Hexagonal TiNi6Si4 from first principles

TiNi6Si4 was derived from ZrNi6Si4 (P-6m2; itself a constructed crystal) by replacing Zr by Ti.

How was it computed?
The DFT code relaxed the cell in r2SCAN, with the DFT code's soft PAW datasets, plane waves to 500 eV, Gaussian smearing of 0.1 eV. A copy was also relaxed with the hybrid HSE12s.

Computing times, on virtual CPUs of a shared AMD EPYC server
Method | k-points | One run
r2SCAN | 5×5×9 | 48 s on 1 CPU
r2SCAN+rVV10 | 5×5×9 | 38 s on 1 CPU
HSE12s | 5×5×9 | 2.1 min on 6 CPUs
One run is the wall time to compute the 11-atom cell from scratch, at fixed geometry with those k-points, plus any analysis of its bands, orbitals and charges, which differs between methods.

The properties listed below are for a state with no moment on Ni. The resistivity is only the part that phonons cause in a perfect, ordered crystal, by the Boltzmann equation with harmonic phonons and no thermal expansion. In tests, half of 74 compounds measured 1.1 to 2 times r2SCAN's value, or 1.2 to 2.1 times PBEsol's, in part from their defects. A quarter measured more, carbides often several times as much, and a few about a third less than was computed. The mean over directions is the inverse of the mean conductivity, and is near a polycrystal's value. HSE12s tends to make a metal's bands too wide and its moments too large, so a GGA is often nearer to measurement. HSE12s is a refit of the screened hybrid HSE06, with more exact exchange of half the range.

What does the calculation predict?
Property | Method and value
Formation energy (eV/atom) | r2SCAN gives −0.592
Volume per atom (Å³) | r2SCAN gives 11.73, HSE12s gives 11.52
Resistivity from phonons at 300 K (mean over directions), in μΩ cm | r2SCAN gives 52.3

It has no band gap in r2SCAN, and the states at the Fermi level are mainly Ni d and Ti d. It has none in HSE12s either. The tight-binding model GFN1-xTB has no result, as it failed a test of convergence.

What is known of its stability?
At 0 K, r2SCAN finds no imaginary vibration in a supercell of 176 atoms.

Where are the atoms?
The crystal is hexagonal (P-6m2). Its primitive cell in extended XYZ format, in Å:
11
Lattice="6.5273 0 0 -3.2637 5.6528 0 0 0 3.4958" pbc="T T T"
Si 0 3.769 0
Si 4.681 1.066 1.748
Si 1.846 1.066 1.748
Si 3.264 3.521 1.748
Ni 1.971 2.631 0
Ni 4.557 2.631 0
Ni 3.264 0.391 0
Ni -1.299 4.519 1.748
Ni 1.299 4.519 1.748
Ni 0 2.268 1.748
Ti 0 0 0